Relaxed structures: amorphous In57Al30Zr13 oxide

A learned potential made each cell by melting and quenching, and DFT then relaxed it at 0 K.

A cell of the glass, with its volume free (Al12In22O61Zr5), relaxed in r2SCAN+rVV10:
100
Lattice="10.7031 0 0 0 10.7031 0 0 0 10.7031" pbc="T T T"
O 4.224 0.215 0.092
O 9.394 0.642 0.067
O 8.328 3.074 0.214
O 2.86 8.548 0.247
O 6.413 5.143 0.308
O 6.664 10.163 0.613
In 3.562 3.846 0.837
O 2.07 5.542 1.025
Zr 0.356 1.375 1.138
O 9.776 5.242 1.118
In 10.053 7.306 1.08
In 4.912 8.928 1.085
O 0.002 9.32 1.237
O 5.608 2.896 1.256
O 2.475 2.264 1.45
In 8.533 9.889 1.55
In 6.861 6.523 1.696
In 5.753 0.914 1.819
O 0.034 3.037 2.151
In 8.775 3.584 2.435
O 8.386 7.833 2.444
In 1.616 9.063 2.468
O 4.386 4.587 2.62
O 1.261 0.467 2.734
In 0.859 4.995 2.651
O 9.468 0.714 2.777
O 5.633 7.77 2.797
O 3.598 9.494 2.765
O 0.601 7.156 2.954
O 7.187 4.915 3.138
O 7.279 2.371 3.232
Al 5.836 3.574 3.169
O 7.023 10.43 3.181
In 2.689 1.831 3.481
O 4.786 1.638 3.711
O 9.981 4.561 4.037
Al 8.084 0.944 4.076
O 2.1 3.905 4.135
Al 10.689 0.407 4.186
Al 3.682 4.741 4.207
In 4.124 8.194 4.276
In 7.312 8.638 4.25
O 0.933 9.53 4.573
O 3.313 6.333 4.709
In 10.377 7.92 4.832
O 5.098 3.91 4.877
O 9.095 9.997 4.938
O 1.402 1.352 5.116
O 9.589 1.747 5.089
In 8.289 5.244 5.053
O 8.491 7.237 5.223
Al 5.319 1.153 5.461
O 7.051 0.899 5.574
In 0.313 3.348 5.588
O 5.724 8.409 5.551
O 4.184 10.614 5.901
O 2.968 8.465 6.172
O 0.615 6.833 6.283
In 2.082 10.386 6.31
O 7.123 4.318 6.423
Al 5.449 3.872 6.657
O 9.611 4.577 6.704
In 2.597 6.468 6.708
In 8.861 0.577 6.772
O 5.118 2.151 6.974
O 1.612 3.18 7.24
O 4.01 4.789 7.174
Zr 4.733 8.806 7.294
O 0.307 0.088 7.581
Al 8.219 4.01 7.829
O 6.308 7.462 7.932
In 10.231 6.355 7.979
O 9.151 8.176 8.065
O 8.766 2.335 8.188
Al 2.831 4.066 8.326
O 5.848 10.082 8.368
O 3.223 10.298 8.376
O 1.638 5.491 8.462
O 3.692 7.354 8.508
In 1.094 1.777 8.659
O 6.451 4.085 8.715
O 8.357 10.554 8.659
Zr 4.812 1.133 8.798
O 3.234 2.475 9.14
O 9.04 5.043 9.12
Zr 7.371 8.727 9.101
In 5.546 5.986 9.212
In 10.302 9.523 9.416
Al 8.246 1.405 9.645
O 6.475 1.75 9.774
O 3.75 4.962 9.803
O 0.5 7.461 9.816
Zr 2.371 6.679 10.059
Al 2.819 10.119 10.102
O 1.266 0.212 10.172
O 0.308 2.928 10.197
Al 9.724 4.111 10.423
Al 6.609 3.469 10.486
O 6 7.663 10.559
O 8.709 8.455 10.599

A cell of the glass, with its volume free (Al12In22O61Zr5), relaxed in r2SCAN+rVV10:
100
Lattice="10.7803 0 0 0 10.7803 0 0 0 10.7803" pbc="T T T"
O 0.481 2.493 0.009
O 1.449 9.786 0.115
In 3.106 0.193 0.199
In 6.983 5.447 0.221
O 5.989 7.306 0.18
Al 4.69 2.626 0.429
Al 9.593 2.941 0.403
O 8.968 6.131 0.43
O 9.14 9.151 0.448
O 3.424 7.507 0.621
In 10.491 0.003 0.735
In 7.149 0.49 0.749
O 2.175 4.556 0.792
O 8.909 1.409 0.851
O 5.175 4.233 0.854
O 3.089 2.098 1.07
O 5.706 1.738 1.561
O 0.817 7.172 1.614
In 5.125 8.6 1.602
O 10.033 3.732 1.943
In 9.562 7.43 1.901
Zr 1.349 2.985 2.052
In 2.69 6.095 2.112
O 6.691 9.9 2.162
O 3.65 10.234 2.205
O 0.203 1.187 2.41
O 7.308 4.638 2.382
Al 5.591 4.326 2.585
Al 8.673 3.755 3.049
O 4.592 5.677 3.015
In 4.396 1.24 3.115
O 7.841 7.606 3.119
O 8.2 2.127 3.546
O 1.646 4.677 3.45
O 2.546 2.131 3.628
Al 9.695 1.129 3.693
O 5.015 8.431 3.705
In 2.804 9.092 3.769
O 5.173 3.251 3.966
O 10.346 6.938 3.995
O 0.951 9.926 4.013
O 2.563 7.057 4.056
Zr 7.209 9.312 4.055
O 8.971 10.343 4.092
O 5.787 0.595 4.6
O 8.967 4.372 4.656
Al 1.046 6.247 4.703
In 8.429 6.323 4.763
In 4.81 6.679 4.821
O 10.626 1.969 4.937
In 2.928 3.858 5.002
In 6.723 2.412 5.142
In 1.583 0.814 5.254
In 10.432 8.928 5.287
O 3.33 10.272 5.425
O 8.538 8.213 5.716
O 6.627 6.336 5.768
O 6.159 9.203 5.874
Al 4.978 10.487 5.932
O 1.109 4.917 5.981
O 1.02 7.508 6.137
In 10.213 3.574 6.248
O 3.776 5.473 6.242
O 2.649 2.286 6.276
O 7.987 2.143 6.747
O 0.382 10.4 6.71
O 5.423 3.53 7.109
Zr 7.119 7.988 7.288
O 5.048 0.56 7.43
O 9.003 4.882 7.408
In 2.067 6.347 7.458
Al 4.978 5.198 7.787
O 5.32 6.957 7.784
In 3.832 2.217 7.927
O 10.463 2.364 7.937
In 8.993 0.759 8.031
O 8.547 9.554 8.049
In 7.453 3.577 8.183
Zr 1.171 9.776 8.411
O 5.964 9.144 8.549
O 2.669 8.258 8.693
O 2.286 0.668 8.894
O 2.227 3.21 8.93
O 8.211 7.207 8.888
Al 5.66 0.078 9.03
O 3.554 5.561 8.951
Al 0.933 1.948 9.127
O 6.216 4.889 9.122
O 10.745 8.264 9.136
In 9.618 5.655 9.241
O 0.964 5.776 9.302
O 10.582 0.316 9.383
O 7.244 0.782 9.448
Zr 4.661 7.832 9.482
Al 9.054 8.652 9.49
O 4.775 1.687 9.745
Al 2.274 4.663 9.841
O 8.6 3.795 10.027
O 4.79 9.899 10.44
In 1.452 7.682 10.554

A cell of the glass, with its volume free (Al11In23O61Zr5), relaxed in r2SCAN+rVV10:
100
Lattice="10.9378 0 0 0 10.9378 0 0 0 10.9378" pbc="T T T"
In 1.193 8.052 0.028
O 0.87 2.04 0.098
O 8.59 1.925 0.294
Zr 10.169 0.529 0.647
O 5.847 0.823 0.961
O 1.986 4.165 1.064
In 9.097 6.517 1.068
O 2.864 7.019 1.107
O 0.596 9.759 1.068
O 0.163 6.649 1.217
Al 6.368 4.527 1.291
O 6.24 8.682 1.274
O 8.422 10.538 1.311
O 5.083 5.694 1.461
Al 1.69 2.412 1.69
Al 7.429 1.419 1.752
O 7.902 5.139 1.909
O 2.941 1.272 2.181
O 6.5 3.019 2.234
Zr 4.627 7.705 2.216
O 0.296 1.183 2.305
In 1.585 5.745 2.341
O 3.749 9.581 2.481
In 1.8 10.397 2.601
O 8.82 2.018 2.82
Zr 7.631 9.36 2.819
In 4.77 0.559 2.855
O 8.674 7.653 2.891
O 6.794 0.358 3.343
O 1.398 3.092 3.391
Al 10.514 2.329 3.512
Zr 7.989 3.81 3.528
O 10.001 4.104 3.788
O 6.078 8.314 3.755
O 3.788 7.047 3.969
O 1.305 6.255 4.239
O 6.702 5.237 4.35
O 0.943 9.98 4.447
O 4.309 1.927 4.544
Al 2.731 2.833 4.532
O 8.631 9.765 4.622
In 7.621 7.028 4.74
O 3.503 4.424 4.874
O 10.138 1.47 4.967
In 8.079 0.81 5.226
O 7.287 2.783 5.156
Al 2.84 6.074 5.205
In 5.482 3.872 5.443
In 10.757 5.283 5.363
In 4.768 8.324 5.429
O 3.857 10.174 5.427
In 10.286 8.831 5.486
O 9.517 6.906 5.627
O 1.908 2.247 5.98
Zr 1.899 10.212 6.222
O 6.52 7.746 6.368
In 4.608 0.973 6.499
O 1.606 5.376 6.557
O 3.706 6.9 6.617
O 1.297 8.398 6.581
O 6.57 0.567 6.76
In 10.731 2.148 6.783
O 9.745 4.082 6.756
O 6.467 4.625 7.134
O 4.39 2.974 7.244
O 9.002 1.004 7.325
O 0.497 0.144 7.399
In 2.495 3.737 7.493
Al 8.195 4.372 7.523
O 9.577 9.068 7.486
O 3.176 0.059 7.82
In 2.075 6.95 8.039
In 6.116 6.74 8.093
Al 7.405 1.108 8.291
O 8.136 5.957 8.325
Al 9.757 10.62 8.277
O 0.947 2.717 8.505
O 7.978 2.955 8.627
In 9.485 7.397 8.641
In 5.603 3.641 8.916
O 5.844 8.66 9.144
O 5.838 1.416 9.178
O 2.27 5.027 9.242
O 4.85 5.628 9.198
In 1.672 0.858 9.319
O 0.392 6.951 9.311
In 4.146 9.733 9.26
O 8.16 10.729 9.265
O 2.623 8.417 9.458
O 10.75 10.846 9.766
In 0.649 4.094 10.188
Al 8.378 3.406 10.333
O 3.436 0.347 10.439
O 4.22 3.128 10.547
O 8.714 7.911 10.528
In 7.259 9.411 10.538
Al 4.809 1.476 10.64
O 6.825 4.146 10.605
O 9.666 4.569 10.551
In 3.668 5.202 10.869

A cell of the glass, with its volume free (Al12In22O61Zr5), relaxed in r2SCAN+rVV10:
100
Lattice="10.7728 0 0 0 10.7728 0 0 0 10.7728" pbc="T T T"
In 4.387 2.854 0.236
O 9.598 7.625 0.164
O 3.836 6.864 0.296
O 0.742 5.241 0.426
O 10.579 10.093 0.52
O 5.578 4.557 0.73
O 1.537 7.686 0.839
O 7.857 0.213 0.908
O 0.829 2.103 0.854
Al 8.256 6.435 0.881
Al 3.05 8.65 0.866
Zr 9.633 0.973 1.252
In 7.165 3.248 1.284
O 2.968 3.797 1.6
In 2.477 5.826 1.739
O 4.699 8.892 1.729
O 2.284 10.085 1.749
In 5.973 10.672 1.752
O 9.063 2.821 1.933
O 5.367 1.836 1.99
O 6.652 6.794 1.955
In 10.607 7.939 2.029
Al 5.612 5.369 2.249
Al 1.719 2.785 2.288
O 9.249 6.29 2.321
O 4.314 6.361 2.914
O 0.013 0.704 2.99
Al 5.668 7.977 2.985
O 6.974 9.245 2.965
Al 1.686 0.079 3.208
O 6.31 4.113 3.286
O 1.117 6.649 3.278
O 2.527 1.635 3.407
O 0.698 3.572 3.497
O 9.925 8.951 3.657
In 10.287 5.31 3.774
In 4.758 2.466 3.937
Al 8.327 9.616 4.06
In 9.715 2.005 4.288
O 8.164 0.594 4.418
O 3.503 4.035 4.474
O 2.025 9.699 4.452
O 5.045 0.486 4.639
O 9.03 3.913 4.594
O 5.08 8.165 4.661
In 4.179 5.999 4.989
In 0.753 8.077 4.986
In 1.847 3.05 5.347
In 7.253 4.426 5.375
O 6.253 6.197 5.406
In 3.845 9.714 5.422
O 10.029 6.566 5.61
O 7.815 8.914 5.578
O 6.035 2.786 5.808
O 2.495 7.156 5.782
O 0.149 1.93 5.979
In 6.634 0.622 6.081
Al 6.395 7.916 6.098
O 1.004 4.752 6.465
O 0.034 9.301 6.57
O 5.566 9.439 6.809
O 3.065 2.29 6.88
Al 10.14 5.314 6.892
Al 2.258 5.877 6.948
O 3.881 5.207 6.969
O 8.633 4.426 7.203
In 9.06 8.445 7.233
O 2.828 9.864 7.324
O 8.093 1.167 7.534
In 4.884 3.16 7.548
O 7.42 7.215 7.484
Al 1.147 9.821 7.83
In 9.975 1.876 7.864
O 5.563 0.96 8.095
O 6.048 4.731 8.443
O 9.97 6.305 8.408
O 0.848 0.615 8.643
O 2.128 6.382 8.605
Zr 4.467 9.921 8.603
In 2.107 2.527 8.689
Zr 7.742 5.622 8.718
O 0.258 3.465 8.79
O 4.894 7.874 8.758
O 8.567 9.676 8.976
In 4.23 5.898 9.083
O 0.457 8.731 9.097
O 3.651 3.872 9.296
Zr 7.318 0.728 9.463
Zr 0.648 6.73 9.828
O 3.287 1.351 10.011
O 9.23 1.732 10.043
Al 9.789 9.156 10.057
O 3.067 9.444 10.07
O 7.302 6.957 10.233
O 6.426 2.275 10.343
O 5.859 10.1 10.268
In 1.696 0.208 10.689
In 10.242 3.641 10.748
O 8.474 4.819 10.737
In 5.682 7.996 10.713

A cell of the glass, with its volume free (Al12In22O61Zr5), relaxed in r2SCAN+rVV10:
100
Lattice="10.7643 0 0 0 10.7643 0 0 0 10.7643" pbc="T T T"
O 2.679 6.538 0.039
Zr 6.994 4.461 0.232
O 6.174 8.199 0.343
Al 9.565 6.65 0.377
O 3.448 9.024 0.521
Al 4.5 2.168 0.716
O 0.125 5.529 0.747
O 9.351 10.754 0.913
O 5.486 0.759 1.021
O 2.849 1.446 1.006
In 4.582 7.186 1.013
O 8.613 3.305 1.131
Al 1.769 5.716 1.335
In 7.761 9.104 1.301
O 5.505 3.451 1.357
O 0.721 9.596 1.461
O 2.888 4.389 1.636
O 0.179 2.484 1.69
O 9.076 7.498 1.839
O 6.758 5.632 1.867
In 2.644 10.277 1.987
In 10.374 0.533 2.681
In 2.098 2.716 2.683
Al 9.681 3.3 2.79
O 1.545 6.457 2.853
In 0.133 8.062 2.884
In 4.8 4.531 3.002
O 4.355 6.771 3.011
In 5.915 0.653 3.051
O 7.284 9.856 3.12
Al 7.673 5.768 3.322
O 4.204 10.243 3.309
O 4.103 2.553 3.533
O 9.146 4.857 3.464
O 8.986 1.888 3.581
O 1.52 0.897 3.681
O 9.937 9.714 3.868
O 0.501 3.447 4.035
O 1.934 8.604 3.985
O 7.35 7.294 4.107
Al 2.801 6.909 4.152
O 6.442 4.952 4.445
O 6.407 2.012 4.541
O 9.999 7.328 4.721
Zr 8.376 8.949 4.848
O 3.861 5.327 4.858
In 10.494 5.292 5.1
In 3.271 9.899 5.118
Al 8.21 1.766 5.185
Zr 5.584 6.973 5.166
Al 4.668 2.192 5.254
O 3.828 7.887 5.44
O 7.763 0.07 5.527
O 1.618 6.282 5.493
Zr 1.095 1.886 5.631
O 2.971 2.678 5.814
O 4.729 0.469 5.897
In 0.783 8.272 5.914
O 6.37 8.716 5.959
Al 6.595 4.291 6.117
O 1.471 10.313 6.116
O 9.87 1.553 6.193
O 8.036 3.302 6.198
Al 6.242 10.419 6.307
Zr 2.68 4.695 6.392
O 0.745 3.889 6.523
O 5.332 3.169 6.681
O 9.595 9.02 6.729
O 6.226 5.897 6.843
O 9.502 5.555 7.091
In 9.684 3.447 7.509
In 10.735 10.717 7.623
O 1.246 1.593 7.707
O 6.69 0.144 7.917
O 3.445 5.451 7.968
O 0.995 7.793 7.97
In 9.622 7.32 8.177
In 5.466 1.92 8.394
O 7.657 8.095 8.542
In 5.898 6.964 8.645
O 4.423 8.377 8.814
Al 7.808 9.822 8.764
O 4.07 0.446 8.967
O 9.418 10.416 9.15
O 9.653 2.455 9.288
In 2.407 8.346 9.395
In 2.29 1.482 9.497
O 1.239 10.249 9.62
O 6.896 2.8 9.663
O 4.169 2.817 9.849
O 1.604 3.527 9.799
In 3.359 4.712 9.86
O 5.362 5.628 10.193
O 8.503 5.656 10.174
O 10.127 8.049 10.219
In 5.096 9.928 10.251
O 7.2 10.35 10.336
In 8.255 1.449 10.541
Al 10.542 9.792 10.586
In 10.538 3.627 10.708

A cell of the glass, with its volume free (Al12In22O61Zr5), relaxed in r2SCAN+rVV10:
100
Lattice="10.6742 0 0 0 10.6742 0 0 0 10.6742" pbc="T T T"
In 9.922 2.259 0.003
Al 9.396 9.696 0.036
O 5.109 6.872 0.088
Al 5.623 2.489 0.285
O 2.682 8.845 0.482
O 9.264 0.556 0.896
O 6.07 4.262 0.906
In 2.381 2.224 1.041
O 0.704 3.329 0.983
O 2.816 5.86 1.086
O 8.729 3.597 1.207
O 10.071 8.596 1.232
O 4.983 9.791 1.441
Al 6.665 9.195 1.553
O 0.055 5.654 1.742
O 7.229 7.489 1.678
O 6.195 1.894 1.884
In 1.251 9.302 1.934
In 4.882 6.027 1.971
In 9.199 6.94 2.184
O 2.245 0.468 2.357
Al 10.337 3.943 2.472
Al 1.725 5.894 2.51
Zr 7.211 3.641 2.598
In 4.494 0.795 2.676
O 3.574 2.738 2.751
In 8.742 0.731 2.997
O 7.216 10.045 2.96
O 10.252 2.194 3.113
O 1.71 7.627 3.163
O 6.214 5.211 3.351
O 10.362 10.094 3.483
O 8.926 4.464 3.597
O 3.343 5.589 3.553
O 1.072 4.526 3.666
O 5.143 7.623 3.654
In 0.923 1.032 4.172
O 7.626 2.387 4.239
O 9.914 6.873 4.31
Zr 3.27 3.694 4.509
O 4.8 0.325 4.631
Al 6.268 6.369 4.681
In 3.292 7.454 4.739
In 6.154 9.322 4.688
In 0.201 8.642 4.873
O 1.956 9.878 4.93
O 7.313 7.719 5.146
O 2.398 1.957 5.261
O 5.053 3.329 5.304
Al 8.435 3.756 5.271
Zr 0.353 5.509 5.402
In 6.195 1.587 5.672
O 7.47 5.255 5.698
O 7.524 10.618 5.721
O 4.989 6.229 5.984
O 1.478 7.266 5.973
O 10.3 1.012 6.118
O 10.044 3.854 6.05
O 2.215 4.726 6.061
O 4.312 8.899 6.065
Zr 3.143 0.012 6.294
O 9.667 8.966 6.669
Al 8.998 10.638 6.701
O 7.484 2.947 6.787
In 8.232 7.078 6.859
In 5.879 4.516 6.983
In 0.601 2.571 7.246
O 5.059 0.762 7.349
O 10.07 6.315 7.429
In 4.913 7.652 7.605
O 2.301 1.345 7.708
Al 2.778 4.875 7.736
O 2.039 9.61 7.796
O 4.171 3.834 7.906
In 0.596 8.119 7.954
O 6.919 8.362 8.059
O 8.216 0.628 8.225
O 3.379 6.434 8.304
Al 7.992 2.373 8.35
O 1.333 4.202 8.5
O 6.814 5.755 8.461
In 3.943 1.979 8.791
In 6.357 10.337 8.767
Al 1.325 0.157 8.958
O 0.192 1.526 9.032
O 9.155 3.547 9.062
O 4.566 9.006 9.255
In 10.5 5.364 9.398
O 10.607 9.656 9.423
O 6.7 2.699 9.504
O 1.107 6.953 9.627
In 7.002 7.375 10.034
In 7.546 4.571 10.141
O 2.578 0.548 10.218
O 5.194 0.761 10.163
Zr 3.057 7.121 10.245
O 8.797 6.244 10.38
O 3.948 2.977 10.625
O 7.555 9.415 10.586
Al 3.959 10.042 10.603
